Relaxed structures: P63/mmc Co(0001) on Fm-3m Ag(111)

4 cells of Co(0001) on 3 of Ag(111), with [2-1-10] along [1-21]; the film is strained by +1.4% and +1.4% in the plane and −1.5% along its normal. The learned potential PET-MAD placed the film on the substrate, for up to three pairs of terminations. DFT then relaxed up to 6 Å on each side of the interface, with the rest of the substrate held and the rest of the film rigid, and the same atoms of each slab alone.

The interface (Ag15Co24), relaxed in r2SCAN+rVV10:
39
Lattice="0 5.0002 0 -4.3303 -2.5001 0 0 0 35.84" pbc="T T F"
Ag -4.329 -0.834 7.12
Ag -2.886 1.666 7.12
Ag -1.442 4.166 7.12
Ag -2.886 -0.004 9.479
Ag -4.329 2.496 9.479
Ag -1.442 2.496 9.479
Ag -2.887 -1.667 11.828
Ag -1.443 0.833 11.828
Ag 0 3.334 11.828
Ag -4.324 -0.834 14.17
Ag -1.448 -0.817 14.172
Ag -2.901 1.667 14.169
Ag -2.88 0.004 16.54
Ag -4.322 2.503 16.544
Ag -1.439 2.499 16.456
Co -3.587 -1.22 18.862
Co -1.427 0.036 18.86
Co -3.582 1.28 18.86
Co -1.417 2.538 18.976
Co -4.311 -2.469 20.79
Co -2.15 -1.207 20.817
Co -4.296 0.032 20.817
Co -2.15 1.273 20.816
Co -3.582 -1.209 22.864
Co -1.413 0.044 22.864
Co -3.583 1.297 22.864
Co -1.416 2.544 22.86
Co -4.304 -2.459 24.814
Co -2.139 -1.209 24.814
Co -4.304 0.041 24.814
Co -2.139 1.291 24.814
Co -3.583 -1.209 26.785
Co -1.417 0.041 26.785
Co -3.583 1.291 26.785
Co -1.417 2.541 26.785
Co -4.304 -2.459 28.756
Co -2.139 -1.209 28.756
Co -4.304 0.041 28.756
Co -2.139 1.291 28.756

The strained slab of P63/mmc Co(0001) alone (Co24), relaxed in r2SCAN+rVV10:
24
Lattice="0 5.0002 0 -4.3303 -2.5001 0 0 0 23.04" pbc="T T F"
Co -3.588 -1.219 6.602
Co -1.423 0.031 6.602
Co -3.588 1.281 6.602
Co -1.423 2.531 6.602
Co -4.316 -2.481 8.507
Co -2.151 -1.231 8.507
Co -4.316 0.019 8.507
Co -2.151 1.269 8.507
Co -3.578 -1.203 10.553
Co -1.413 0.047 10.553
Co -3.578 1.297 10.553
Co -1.413 2.547 10.553
Co -4.306 -2.463 12.506
Co -2.141 -1.213 12.506
Co -4.306 0.037 12.506
Co -2.141 1.287 12.506
Co -3.584 -1.213 14.477
Co -1.419 0.037 14.477
Co -3.584 1.287 14.477
Co -1.419 2.537 14.477
Co -4.306 -2.463 16.448
Co -2.141 -1.213 16.448
Co -4.306 0.037 16.448
Co -2.141 1.287 16.448
